Relaxed structures from a DFT study of a Si dangling bond (backed by two Si and one Ge) near the interface of nitrided SiO2 on Si0.75Ge0.25(110) strained to Si

They can include metastable forms and reference structures, such as a clean host or a free molecule. Learned potentials proposed many of the starting structures, and made any amorphous part.

A periodic cell (Ge48H7N16O136Si262, net moment 1 μB), relaxed in HSE06:
469
Lattice="10.8886 11.5491 0 -10.8886 11.5491 0 -0.7137 -0.4219 31.6983" pbc="T T T"
Si 1.355 7.776 0.524
Si 1.354 19.327 0.524
Si 2.522 5.644 0.687
Si 2.52 17.194 0.688
Si -2.926 5.512 0.933
Si -4.191 7.492 0.917
Si -8.072 9.545 0.892
Si 2.822 9.539 0.891
Si -4.34 11.333 0.939
Si 6.546 11.335 0.941
Si -3.134 13.317 0.874
Si 7.753 13.318 0.875
Si -2.939 17.058 0.918
Si 6.718 7.502 0.959
Si -2.92 9.451 1.041
Si 7.968 9.457 1.042
Si 1.252 11.349 1.002
Si -9.642 11.351 1.006
Si 1.068 3.86 1.106
Si -8.548 13.439 1.079
Si 2.341 13.441 1.078
Si 1.065 15.411 1.104
Si -4.38 15.241 1.155
Si 6.514 15.247 1.157
Ge -0.089 7.609 2.621
Ge -0.093 19.16 2.616
Si -1.578 1.783 2.72
Si 3.779 5.723 2.746
Si -1.576 13.33 2.719
Si 3.78 17.273 2.746
Si -1.569 5.698 2.834
Si -1.577 17.253 2.825
Ge -5.579 7.537 2.871
Ge 5.305 7.538 2.873
Si -6.928 9.5 2.903
Si -1.534 9.515 2.909
Si 3.959 9.501 2.906
Si -5.664 11.43 2.883
Si -0.169 11.423 2.894
Si 5.222 11.431 2.885
Si 10.722 11.429 2.9
Si -7.103 13.293 2.935
Si 3.783 13.296 2.936
Si -1.529 21.069 2.912
Si -0.297 3.758 2.956
Ge -5.79 15.295 3.013
Si -0.3 15.309 2.953
Ge 5.099 15.295 3.012
Si 2.499 5.677 4.726
Si 1.134 7.568 4.73
Si -2.94 13.358 4.682
Si 7.948 13.359 4.684
Si 2.497 17.226 4.723
Si 1.131 19.117 4.727
Si 1.145 3.76 4.805
Si -2.902 5.684 4.788
Ge -8.372 9.496 4.807
Ge 2.517 9.497 4.811
Ge 7.97 9.507 4.849
Si -4.301 11.461 4.793
Si 6.587 11.463 4.793
Si -4.261 15.303 4.84
Si 1.142 15.309 4.803
Si 6.627 15.304 4.841
Si -2.906 17.235 4.781
Si -4.282 7.555 4.862
Si 6.605 7.556 4.871
Ge -2.917 9.507 4.853
Si -9.794 11.412 4.863
Si 1.091 11.41 4.86
Ge -8.418 13.337 4.891
Ge 2.466 13.335 4.89
Ge -1.607 1.787 6.689
Si -1.564 5.697 6.716
Si 3.889 5.659 6.661
Si -0.205 7.599 6.695
Ge -1.607 13.336 6.688
Si -1.566 17.247 6.711
Si 3.888 17.208 6.659
Si -0.207 19.149 6.692
Ge -0.188 3.76 6.769
Si -5.654 7.582 6.761
Si 5.234 7.583 6.769
Si -6.987 9.509 6.767
Si -1.571 9.495 6.816
Si 3.902 9.51 6.77
Si -5.606 11.41 6.763
Si -0.23 11.396 6.773
Si 5.282 11.411 6.763
Si 10.659 11.396 6.773
Ge -6.973 13.366 6.837
Ge 3.913 13.365 6.836
Si -5.6 15.317 6.762
Ge -0.19 15.31 6.768
Si 5.287 15.316 6.762
Si -1.573 21.044 6.814
Ge 2.524 5.666 8.64
Si 1.142 7.613 8.642
Ge 2.524 17.216 8.638
Si 1.141 19.162 8.639
Si 1.159 3.715 8.732
Ge -2.931 5.676 8.674
Si -4.321 7.613 8.706
Si 6.568 7.614 8.712
Si -8.346 9.488 8.687
Si -2.926 9.504 8.735
Si 2.543 9.488 8.69
Si 7.963 9.505 8.735
Ge -9.734 11.431 8.717
Si -4.274 11.422 8.704
Ge 1.155 11.431 8.717
Si 6.614 11.423 8.704
Si -2.944 13.349 8.682
Si 7.945 13.35 8.682
Si -4.287 15.269 8.69
Si 1.158 15.264 8.731
Si 6.6 15.269 8.69
Ge -2.931 17.226 8.672
Si -8.364 13.377 8.774
Si 2.523 13.377 8.774
Si -1.581 1.797 10.612
Si -0.185 3.687 10.646
Si 3.884 5.698 10.599
Si -5.652 7.597 10.64
Si -0.166 7.638 10.617
Si 5.236 7.597 10.644
Si -7.044 9.472 10.645
Si 3.845 9.473 10.647
Si -1.581 13.346 10.612
Si -0.185 15.236 10.646
Ge -5.657 15.288 10.642
Ge 5.232 15.288 10.642
Si 3.884 17.247 10.598
Si -0.166 19.187 10.615
Si -0.22 -0.117 10.672
Ge -1.516 5.669 10.656
Si -1.565 9.514 10.658
Ge -5.664 11.419 10.674
Si -0.221 11.432 10.672
Ge 5.224 11.42 10.674
Si -7.052 13.359 10.706
Si 3.836 13.359 10.706
Ge -1.516 17.219 10.655
Si -1.565 21.064 10.657
Ge 2.487 5.678 12.529
Si -2.943 13.346 12.532
Si 7.946 13.346 12.532
Ge 2.487 17.227 12.528
Si 1.147 3.692 12.576
Ge -2.948 5.668 12.636
Si -4.336 7.603 12.582
Si 1.122 7.638 12.586
Si 6.553 7.603 12.585
Si -8.36 9.517 12.591
Ge -2.923 9.515 12.639
Si 2.528 9.517 12.592
Ge 7.966 9.515 12.639
Si -9.717 11.426 12.574
Si 1.171 11.425 12.574
Si -4.289 15.244 12.588
Si 1.147 15.242 12.575
Si 6.599 15.244 12.588
Ge -2.947 17.217 12.635
Si 1.122 19.187 12.585
Si -4.303 11.458 12.655
Si 6.585 11.458 12.656
Si -8.363 13.335 12.655
Si 2.525 13.335 12.655
Ge -1.604 1.803 14.499
Si -0.234 3.747 14.463
Ge 3.932 5.658 14.489
Si -5.628 7.649 14.526
Si -0.219 7.599 14.533
Si 5.261 7.649 14.527
Si -6.987 9.561 14.514
Si 3.901 9.561 14.516
Ge -11.061 11.4 14.544
Ge -0.172 11.4 14.544
Ge -1.604 13.352 14.499
Si -5.655 15.218 14.481
Si 5.234 15.218 14.481
Si -0.234 15.296 14.462
Ge 3.932 17.207 14.489
Si -0.219 19.148 14.532
Si -1.547 5.671 14.569
Si -1.575 9.494 14.623
Si -5.597 11.435 14.639
Si 5.291 11.435 14.64
Si -7.022 13.315 14.615
Si 3.866 13.314 14.615
Si -1.547 17.22 14.568
Si -1.575 21.043 14.623
Si 1.111 3.727 16.346
Si 1.111 15.276 16.346
Si 2.498 5.599 16.368
Ge 1.277 7.624 16.401
Si -4.223 7.669 16.413
Si 6.666 7.669 16.413
Si -8.303 9.601 16.448
Si 2.586 9.601 16.449
Si -4.354 15.243 16.398
Si 6.534 15.243 16.398
Si 2.498 17.148 16.368
Ge 1.277 19.173 16.401
Ge -2.98 5.647 16.499
Ge -2.962 13.337 16.523
Ge 7.926 13.337 16.524
Si -8.462 13.367 16.505
Si 2.427 13.367 16.506
Ge -2.98 17.197 16.498
Si -2.815 9.523 16.629
Si 8.073 9.523 16.629
Si -9.778 11.422 16.554
Si 1.11 11.422 16.555
Si -4.308 11.352 16.667
Si 6.581 11.352 16.668
Si 3.921 5.645 18.176
Si -5.672 7.57 18.201
Si 5.216 7.57 18.202
Si 3.921 17.194 18.176
Si -0.159 3.782 18.287
Si -1.447 5.711 18.308
Si -5.681 15.268 18.298
Si -0.159 15.331 18.287
Si 5.207 15.268 18.299
Si -1.447 17.261 18.308
Si -1.543 1.877 18.431
Si -0.009 7.519 18.37
Si -7.089 9.388 18.449
Si 3.799 9.388 18.45
Si -7.145 13.336 18.442
Si 3.743 13.335 18.443
Si -1.543 13.426 18.43
Si -0.009 19.069 18.369
Si -0.245 -0.061 18.526
Si -0.245 11.488 18.526
Si -1.409 9.396 18.593
Si -5.818 11.447 18.55
Si 5.07 11.447 18.552
Si -1.409 20.945 18.593
O 0.944 3.985 19.51
O 0.944 15.534 19.509
O -4.562 15.557 19.508
O 6.327 15.556 19.508
H -2.395 1.935 19.65
O 3.196 5.856 19.638
O -8.148 8.912 19.635
O 2.74 8.912 19.636
H -2.395 13.485 19.649
O 3.196 17.406 19.638
O -4.933 7.461 19.664
O 5.955 7.461 19.664
O -10.169 11.791 19.822
O 0.719 11.791 19.822
O -1.82 5.937 19.921
O -1.819 17.486 19.921
N 0.651 7.108 19.976
O -2.263 9.058 19.966
N 0.651 18.657 19.975
O -2.264 20.607 19.965
O -5.266 11.959 20.07
O 5.622 11.959 20.073
N -7.73 12.968 20.101
N 3.158 12.967 20.101
Si 1.858 8.082 20.738
Si 1.858 19.631 20.737
Si -9.227 12.607 20.841
Si 1.661 12.607 20.841
Si -0.603 6.353 20.95
Si -0.603 17.903 20.949
Si -6.273 12.845 21.037
Si 4.615 12.845 21.038
Si 1.051 3.928 21.132
Si 1.051 15.477 21.132
Si -4.892 15.594 21.102
Si 5.995 15.594 21.102
Si 3.447 5.697 21.231
Si -4.97 7.144 21.241
Si 5.919 7.143 21.241
Si 3.447 17.246 21.231
O -5.938 14.401 21.314
O 4.949 14.401 21.315
O 0.903 2.355 21.481
N -5.698 5.557 21.515
Si -2.347 8.478 21.484
O 0.902 13.904 21.481
N -5.698 17.106 21.515
Si -2.347 20.027 21.483
O 2.513 4.44 21.649
O 1.12 9.25 21.595
O 2.512 15.989 21.648
O 1.12 20.8 21.594
O -3.465 7.338 21.718
O -3.465 18.886 21.718
N -0.217 4.898 21.81
N -0.217 16.448 21.809
O -3.562 3.571 21.908
N 2.831 7.177 21.894
O -1.056 7.588 21.907
O -3.561 15.12 21.907
N 2.83 18.726 21.894
O -1.056 19.138 21.906
O -5.744 8.306 22.068
O 5.145 8.306 22.067
O -8.883 11.676 22.101
O 2.004 11.676 22.102
O -2.595 9.78 22.382
O 8.292 9.78 22.381
O -6.207 12.217 22.517
O 4.679 12.218 22.519
O -2.643 12.473 22.533
O 8.244 12.473 22.533
Si -9.166 10.231 22.72
Si 1.723 10.231 22.72
Si -3.083 2.44 22.994
Si -7.072 8.14 22.975
Si 3.818 8.14 22.974
Si -3.081 13.99 22.993
O -7.793 9.556 23.245
O 3.097 9.556 23.244
Si -2.835 11.044 23.333
Si 8.052 11.043 23.332
Si -0.876 4.517 23.371
Si -0.876 16.067 23.37
O -1.713 3.117 23.558
O -1.712 14.667 23.558
O -1.899 5.668 23.86
O -10.201 10.422 23.909
O 0.689 10.42 23.91
O -4.339 11.064 23.942
O 6.548 11.063 23.942
Si -5.367 12.32 23.896
Si 5.52 12.32 23.898
O -4.403 13.669 23.938
O 6.485 13.668 23.939
O -1.898 17.218 23.86
O 0.475 4.476 24.275
O 0.477 16.026 24.273
O -6.64 7.588 24.438
O 4.25 7.589 24.438
O -1.813 10.875 24.561
O 9.074 10.873 24.561
O -4.134 6.843 24.739
O -4.133 18.392 24.739
Si -0.326 10.618 25.117
O -6.459 12.229 25.098
O 4.429 12.228 25.101
Si -0.327 22.168 25.116
Si -2.726 6.157 25.168
Si -2.725 17.706 25.168
Si -5.556 6.999 25.491
Si 5.334 6.998 25.491
O 0.79 6.81 25.623
O 0.791 18.359 25.624
Si 0.924 5.177 25.651
Si 0.924 16.726 25.65
O -6.092 5.553 25.913
O 4.797 5.553 25.911
O -1.84 7.29 25.898
O -1.84 18.839 25.898
O 0.06 0.393 25.966
O -0.209 9.295 26.047
O 0.063 11.941 25.969
O -0.208 20.845 26.046
O 2.39 4.629 26.062
H -3.005 5.023 26.057
O 2.39 16.179 26.063
H -3.004 16.572 26.056
Si -0.367 7.717 26.366
Si -0.366 19.267 26.366
O -5.882 10.148 26.534
O 5.008 10.148 26.538
Si -6.736 11.494 26.515
Si 4.154 11.493 26.518
O -0.234 4.738 26.695
O -0.235 16.285 26.692
Si 3.824 4.707 26.845
Si 3.824 16.256 26.846
O -5.34 7.76 26.917
O 5.551 7.758 26.916
O -8.255 11.054 26.922
O 2.635 11.051 26.927
O -6.224 14.883 27.068
O 4.663 14.883 27.069
Si -0.418 0.788 27.457
Si -0.415 12.336 27.46
O -1.899 11.692 27.61
O 8.987 11.693 27.61
O -0.434 2.367 27.715
Si -5.253 9.189 27.655
Si 5.639 9.186 27.657
O -6.175 12.404 27.711
O 4.712 12.404 27.715
O -0.432 13.915 27.717
O -3.728 9.668 27.888
O 7.164 9.666 27.888
O -0.266 7.465 27.961
O -0.265 19.017 27.961
Si -0.179 3.916 28.066
Si -0.18 15.465 28.064
O 3.562 5.346 28.313
Si -6.041 13.875 28.322
Si 4.848 13.875 28.324
O 3.56 16.896 28.314
Si -8.969 10.729 28.355
Si 1.921 10.725 28.36
O -10.251 11.687 28.505
O 0.639 11.685 28.509
O -9.38 9.188 28.617
O 1.508 9.184 28.617
Si -2.671 10.661 28.584
Si 8.218 10.661 28.585
O 1.271 4.158 28.711
O 1.269 15.71 28.711
O -1.273 4.528 29.086
O -6.07 9.22 29.083
O 4.824 9.215 29.085
O -1.277 16.077 29.081
Si 0.7 7.884 29.18
O -4.689 13.84 29.208
O 6.2 13.841 29.209
Si 0.701 19.437 29.18
Si 2.316 5.217 29.349
O -1.534 9.736 29.256
O -7.25 14.275 29.296
O 3.641 14.278 29.299
Si 2.314 16.768 29.349
O -1.533 21.288 29.258
O 1.749 6.709 29.48
O 1.75 18.261 29.48
O -7.908 11.05 29.551
O 2.981 11.04 29.559
O -3.438 11.551 29.689
O 7.449 11.551 29.689
O -2.29 2.396 30.012
O -2.291 13.945 30.012
Si -3.629 13.078 30.197
Si 7.26 13.078 30.198
Si -6.877 10.007 30.267
Si 4.017 9.999 30.271
Si -1.753 3.843 30.465
Si -1.757 15.395 30.461
N -0.092 8.035 30.717
H -8.203 12.532 30.726
H 2.701 12.534 30.733
N -0.092 19.587 30.717
Si -1.203 9.347 30.782
Si -7.466 14.653 30.85
Si -1.205 20.897 30.784
N 2.648 4.653 30.935
Si 3.428 14.659 30.853
N 2.645 16.204 30.936
O -2.8 4.811 31.223
O -5.896 10.875 31.207
O 4.992 10.877 31.208
O -2.811 16.362 31.212
O -7.759 9.076 31.267
O 3.145 9.059 31.273
O -0.508 3.516 31.413
H -5.797 7.116 31.423
N -8.289 13.287 31.398
N 2.612 13.29 31.404
O -0.514 15.076 31.413
O -2.589 8.939 31.474
O -0.556 10.662 31.483
O -6.023 14.876 31.514
O 4.871 14.895 31.515
O -2.59 20.486 31.477
O -0.56 22.213 31.487

A periodic cell (Ge48H7N16O136Si262, charge -1), relaxed in HSE06:
469
Lattice="10.8886 11.5491 0 -10.8886 11.5491 0 -0.7137 -0.4219 31.6983" pbc="T T T"
Si 1.357 7.778 0.532
Si 1.348 19.325 0.538
Si 6.487 7.509 0.582
Si 2.537 5.65 0.701
Si 2.517 17.194 0.694
Si -2.93 5.505 0.939
Si -4.19 7.492 0.924
Si -8.078 9.544 0.897
Si 2.816 9.545 0.905
Si -4.336 11.347 0.942
Si 6.568 11.275 0.949
Si -3.148 13.345 0.886
Si 7.738 13.289 0.886
Si -2.989 17.183 0.9
Si 7.906 9.319 1.033
Si -2.922 9.457 1.045
Si -9.652 11.349 1.012
Si 1.246 11.351 1.016
Si 1.074 3.869 1.111
Si -8.555 13.437 1.081
Si 2.336 13.443 1.083
Si 1.06 15.413 1.111
Si 6.515 15.231 1.162
Si -4.362 15.301 1.154
Ge -0.091 7.606 2.624
Ge -0.108 19.154 2.625
Si -1.578 1.775 2.719
Si 3.813 5.764 2.746
Ge 5.403 7.542 2.749
Si -1.578 13.338 2.72
Si 3.781 17.27 2.75
Si -1.569 5.694 2.837
Si -1.603 17.251 2.797
Ge -5.582 7.538 2.875
Si -6.928 9.502 2.905
Si -1.533 9.515 2.912
Si 3.991 9.465 2.898
Si -5.667 11.434 2.884
Si -0.176 11.429 2.901
Si 5.222 11.419 2.878
Si 10.703 11.407 2.899
Si -7.099 13.304 2.932
Si 3.787 13.286 2.936
Si -1.563 21.057 2.879
Si -0.298 3.752 2.955
Ge -5.79 15.309 3.002
Si -0.312 15.323 2.955
Ge 5.097 15.29 3.015
Si 2.511 5.682 4.712
Si 1.139 7.567 4.73
Si -2.944 13.365 4.68
Si 7.945 13.35 4.681
Si 2.495 17.224 4.726
Si 1.129 19.115 4.723
Si 1.152 3.765 4.798
Si -2.904 5.681 4.788
Si 6.587 7.555 4.823
Ge -8.376 9.495 4.807
Ge 2.531 9.491 4.792
Ge 7.971 9.493 4.841
Si -4.3 11.465 4.792
Si 6.588 11.451 4.786
Si -4.262 15.314 4.833
Si 1.14 15.307 4.797
Si 6.628 15.298 4.841
Si -2.904 17.245 4.772
Si -4.281 7.554 4.863
Ge -2.919 9.508 4.853
Si -9.8 11.411 4.854
Si 1.099 11.402 4.857
Ge -8.421 13.334 4.884
Ge 2.465 13.335 4.887
Ge -1.605 1.785 6.683
Si -1.562 5.696 6.714
Si 3.89 5.662 6.654
Si -0.204 7.599 6.692
Si 5.242 7.582 6.742
Ge -1.605 13.336 6.683
Si -1.568 17.247 6.702
Si 3.889 17.205 6.658
Si -0.206 19.148 6.691
Ge -0.185 3.759 6.762
Si -5.655 7.582 6.761
Si -6.987 9.509 6.765
Si -1.57 9.495 6.814
Si 3.904 9.504 6.761
Si -5.607 11.412 6.761
Si -0.227 11.395 6.768
Si 5.284 11.406 6.757
Si 10.659 11.391 6.769
Ge -6.974 13.368 6.831
Ge 3.914 13.36 6.832
Si -5.6 15.318 6.755
Ge -0.19 15.312 6.764
Si 5.286 15.312 6.761
Si -1.575 21.043 6.806
Ge 2.527 5.666 8.634
Si 1.143 7.612 8.639
Ge 2.524 17.214 8.637
Si 1.141 19.161 8.637
Si 1.16 3.715 8.728
Ge -2.931 5.674 8.67
Si -4.32 7.612 8.705
Si 6.565 7.613 8.696
Si -8.345 9.487 8.686
Si -2.925 9.504 8.733
Si 2.546 9.486 8.682
Si 7.965 9.502 8.73
Ge -9.733 11.43 8.712
Si -4.273 11.423 8.701
Ge 1.156 11.429 8.713
Si 6.616 11.42 8.699
Si -2.942 13.349 8.677
Si 7.947 13.347 8.678
Si -4.287 15.269 8.684
Si 1.158 15.262 8.727
Si 6.602 15.266 8.687
Ge -2.93 17.227 8.664
Si -8.364 13.376 8.769
Si 2.525 13.376 8.77
Si -1.58 1.795 10.609
Si -0.184 3.685 10.643
Si 3.885 5.698 10.594
Si -5.652 7.596 10.639
Si -0.165 7.637 10.614
Si 5.239 7.596 10.634
Si -7.044 9.472 10.644
Si 3.845 9.471 10.642
Si -1.58 13.345 10.609
Si -0.184 15.236 10.643
Ge -5.655 15.288 10.637
Ge 5.232 15.287 10.64
Ge -1.517 17.218 10.649
Si 3.884 17.245 10.596
Si -0.165 19.186 10.613
Si -0.219 -0.119 10.668
Ge -1.516 5.668 10.653
Si -1.565 9.514 10.655
Ge -5.663 11.419 10.671
Si -0.219 11.431 10.668
Ge 5.226 11.418 10.669
Si -7.052 13.359 10.703
Si 3.837 13.357 10.703
Si -1.565 21.062 10.653
Ge 2.488 5.677 12.525
Si -2.942 13.345 12.529
Si 7.946 13.345 12.529
Ge 2.487 17.226 12.526
Si 1.148 3.692 12.573
Ge -2.947 5.667 12.633
Si -4.335 7.602 12.582
Si 1.122 7.637 12.584
Si 6.553 7.602 12.579
Si -8.359 9.516 12.59
Ge -2.922 9.514 12.637
Si 2.53 9.516 12.588
Ge 7.967 9.514 12.636
Si -9.717 11.425 12.571
Si 1.172 11.424 12.571
Si -4.289 15.244 12.585
Si 1.147 15.241 12.573
Si 6.599 15.243 12.586
Ge -2.946 17.217 12.631
Si 1.122 19.186 12.584
Si -4.303 11.458 12.653
Si 6.585 11.457 12.652
Si -8.362 13.335 12.653
Si 2.526 13.334 12.653
Ge -1.603 1.802 14.497
Si -0.233 3.747 14.461
Ge 3.932 5.657 14.487
Si -5.627 7.648 14.525
Si -0.218 7.598 14.531
Si 5.262 7.648 14.523
Si -6.987 9.56 14.515
Si 3.902 9.56 14.513
Ge -11.06 11.398 14.542
Ge -0.171 11.399 14.542
Ge -1.603 13.351 14.497
Si -5.653 15.217 14.48
Si 5.235 15.217 14.48
Si -0.233 15.296 14.462
Ge 3.932 17.206 14.488
Si -0.218 19.148 14.531
Si -1.547 5.67 14.567
Si -1.575 9.493 14.622
Si -5.597 11.434 14.639
Si 5.292 11.434 14.638
Si -7.022 13.314 14.613
Si 3.867 13.314 14.613
Si -1.547 17.219 14.567
Si -1.575 21.042 14.621
Si 1.111 3.727 16.346
Si 1.111 15.276 16.347
Si 2.499 5.598 16.366
Ge 1.277 7.623 16.4
Si -4.223 7.669 16.413
Si 6.666 7.668 16.412
Si -8.302 9.6 16.449
Si 2.587 9.6 16.448
Si -4.354 15.243 16.398
Si 6.534 15.243 16.398
Si 2.498 17.147 16.368
Ge 1.276 19.172 16.401
Ge -2.98 5.647 16.498
Ge -2.961 13.337 16.522
Ge 7.927 13.337 16.522
Si -8.461 13.366 16.505
Si 2.428 13.366 16.505
Ge -2.979 17.196 16.499
Si -2.815 9.522 16.629
Si 8.074 9.522 16.628
Si -9.778 11.421 16.554
Si 1.111 11.421 16.553
Si -4.307 11.351 16.666
Si 6.581 11.351 16.666
Si 3.92 5.644 18.175
Si -5.673 7.57 18.203
Si 5.217 7.569 18.2
Si 3.92 17.194 18.178
Si -0.159 3.782 18.287
Si -1.447 5.711 18.308
Si -5.68 15.268 18.299
Si -0.158 15.331 18.288
Si 5.208 15.269 18.299
Si -1.446 17.26 18.31
Si -1.543 1.876 18.43
Si -0.009 7.519 18.369
Si 3.799 9.387 18.449
Si -7.145 13.335 18.443
Si 3.744 13.335 18.442
Si -1.542 13.426 18.43
Si -0.008 19.067 18.372
Si -0.244 -0.061 18.525
Si -7.09 9.387 18.451
Si -0.244 11.488 18.524
Si -1.408 9.396 18.592
Si -5.817 11.447 18.551
Si 5.071 11.447 18.55
Si -1.408 20.944 18.592
O 0.942 3.985 19.512
O 0.943 15.535 19.514
O -4.562 15.556 19.51
O 6.327 15.559 19.509
H -2.393 1.934 19.649
O 3.196 5.855 19.638
O -8.148 8.913 19.64
O 2.74 8.913 19.636
H -2.393 13.483 19.65
O 3.197 17.405 19.641
O -4.935 7.461 19.666
O 5.956 7.458 19.662
O -10.17 11.791 19.823
O 0.719 11.793 19.822
O -1.82 5.937 19.922
O -1.818 17.484 19.924
N 0.65 7.108 19.976
O -2.263 9.057 19.965
N 0.652 18.657 19.979
O -2.263 20.605 19.965
O -5.266 11.959 20.072
O 5.623 11.96 20.071
N -7.73 12.967 20.102
N 3.159 12.969 20.101
Si 1.857 8.083 20.738
Si 1.859 19.632 20.742
Si -9.227 12.607 20.841
Si 1.662 12.608 20.841
Si -0.603 6.353 20.95
Si -6.273 12.845 21.038
Si 4.616 12.846 21.037
Si -0.602 17.902 20.953
Si 1.049 3.928 21.134
Si 1.051 15.477 21.136
Si -4.894 15.594 21.103
Si 5.996 15.594 21.102
Si 3.446 5.697 21.231
Si -4.97 7.145 21.243
Si 5.918 7.144 21.24
Si 3.447 17.246 21.234
O -5.94 14.401 21.316
O 4.949 14.402 21.314
O 0.903 2.354 21.483
N -5.697 5.557 21.518
Si -2.346 8.478 21.484
O 0.904 13.904 21.484
N -5.699 17.106 21.516
Si -2.348 20.027 21.484
O 2.511 4.44 21.649
O 1.119 9.251 21.596
O 1.12 20.799 21.599
O -3.465 7.339 21.719
O 2.513 15.989 21.651
O -3.467 18.888 21.718
N -0.218 4.899 21.811
N -0.216 16.448 21.815
O -3.561 3.571 21.907
N 2.829 7.177 21.894
O -1.056 7.589 21.907
O -3.564 15.12 21.91
N 2.832 18.726 21.898
O -1.057 19.138 21.909
O -5.744 8.307 22.07
O 5.141 8.308 22.062
O -8.883 11.675 22.101
O 2.008 11.675 22.099
O -2.594 9.781 22.381
O 8.293 9.782 22.378
O -6.208 12.218 22.518
O 4.681 12.219 22.517
O -2.644 12.473 22.532
O 8.247 12.474 22.533
Si -9.166 10.232 22.724
Si 1.722 10.232 22.722
Si -3.082 2.441 22.994
Si -7.07 8.14 22.979
Si 3.817 8.139 22.974
Si -3.083 13.99 22.996
O -7.792 9.557 23.245
O 3.095 9.555 23.244
Si -2.835 11.044 23.333
Si 8.054 11.044 23.332
Si -0.877 4.52 23.374
Si -0.875 16.067 23.378
O -1.712 3.118 23.558
O -1.712 14.666 23.559
O -1.903 5.669 23.86
O -10.198 10.426 23.914
O 0.687 10.428 23.909
O -4.34 11.062 23.939
O 6.549 11.064 23.938
Si -5.369 12.317 23.9
Si 5.52 12.32 23.899
O -4.404 13.666 23.939
O 6.485 13.669 23.937
O -1.9 17.216 23.863
O 0.473 4.479 24.276
O 0.475 16.027 24.281
O -6.636 7.593 24.442
O 4.252 7.585 24.433
O -1.812 10.877 24.559
O 9.077 10.872 24.558
O -4.135 6.842 24.742
O -4.135 18.386 24.742
Si -0.326 10.622 25.12
O -6.462 12.222 25.098
O 4.429 12.23 25.098
Si -0.327 22.168 25.122
Si -2.725 6.158 25.172
Si -2.725 17.705 25.174
Si -5.554 7.002 25.499
Si 5.331 6.996 25.495
O 0.787 6.808 25.629
O 0.791 18.358 25.631
Si 0.92 5.174 25.658
Si 0.923 16.724 25.661
O -6.096 5.559 25.918
O 4.789 5.552 25.912
O -1.84 7.29 25.9
O -1.838 18.838 25.899
O 0.056 0.393 25.971
O -0.209 9.295 26.041
O 0.06 11.946 25.969
O -0.207 20.842 26.045
O 2.387 4.625 26.062
H -3.005 5.023 26.059
O 2.392 16.178 26.065
H -3.002 16.57 26.062
Si -0.366 7.719 26.373
Si -0.366 19.266 26.373
O -5.882 10.147 26.539
O 5.016 10.153 26.53
Si -6.739 11.492 26.52
Si 4.158 11.495 26.52
O -0.241 4.731 26.695
O -0.236 16.285 26.701
Si 3.819 4.705 26.851
O -5.332 7.764 26.921
O 5.546 7.763 26.912
O -8.257 11.047 26.923
O 2.639 11.056 26.925
Si 3.824 16.257 26.854
O -6.228 14.882 27.07
O 4.67 14.889 27.075
Si -0.421 0.784 27.466
Si -0.415 12.34 27.464
O -1.897 11.692 27.611
O 8.989 11.68 27.616
O -0.439 2.364 27.717
Si -5.251 9.193 27.665
Si 5.633 9.19 27.66
O -6.181 12.406 27.711
O 4.722 12.413 27.707
O -0.437 13.919 27.72
O -3.729 9.679 27.898
O 7.16 9.664 27.89
O -0.267 7.475 27.966
O -0.267 19.019 27.967
Si -0.185 3.913 28.072
Si -0.184 15.468 28.078
O 3.554 5.344 28.314
Si -6.044 13.876 28.328
Si 4.855 13.879 28.33
O 3.56 16.898 28.319
Si -8.969 10.724 28.36
Si 1.929 10.732 28.364
O -10.249 11.686 28.508
O 0.645 11.691 28.506
O -9.384 9.186 28.619
O 1.507 9.192 28.616
Si -2.669 10.67 28.596
Si 8.214 10.653 28.596
O 1.265 4.162 28.71
O 1.272 15.709 28.71
O -1.286 4.52 29.085
O -6.071 9.217 29.088
O 4.804 9.226 29.072
O -1.273 16.088 29.092
Si 0.703 7.892 29.188
O -4.691 13.838 29.206
O 6.206 13.844 29.214
Si 0.697 19.436 29.191
O -1.534 9.742 29.263
O -7.255 14.274 29.3
O 3.644 14.279 29.302
O -1.543 21.279 29.274
Si 2.313 5.218 29.358
Si 2.313 16.768 29.356
O 1.745 6.709 29.478
O 1.75 18.261 29.476
O -7.905 11.046 29.551
O 2.993 11.057 29.552
O -3.429 11.567 29.698
O 7.444 11.552 29.689
O -2.288 2.389 30.032
O -2.3 13.971 30.021
Si -3.63 13.094 30.211
Si 7.257 13.075 30.212
Si -6.876 10.007 30.276
Si 4.011 9.997 30.278
Si -1.754 3.841 30.474
Si -1.768 15.421 30.48
N -0.092 8.039 30.722
H -8.208 12.53 30.725
H 2.701 12.529 30.739
N -0.091 19.583 30.725
Si -1.202 9.35 30.79
Si -1.22 20.883 30.804
N 2.638 4.645 30.939
Si -7.468 14.651 30.858
Si 3.425 14.656 30.858
N 2.646 16.203 30.94
O -2.805 4.809 31.226
O -5.894 10.877 31.209
O 4.992 10.857 31.221
O -2.809 16.391 31.225
O -7.761 9.078 31.272
O 3.082 9.091 31.251
O -0.501 3.534 31.415
H -5.797 7.115 31.431
N -8.298 13.285 31.396
N 2.602 13.29 31.403
O -0.513 15.084 31.416
O -2.591 8.94 31.477
O -0.559 10.666 31.491
O -6.026 14.866 31.52
O 4.866 14.887 31.523
O -2.59 20.46 31.499
O -0.564 22.205 31.49
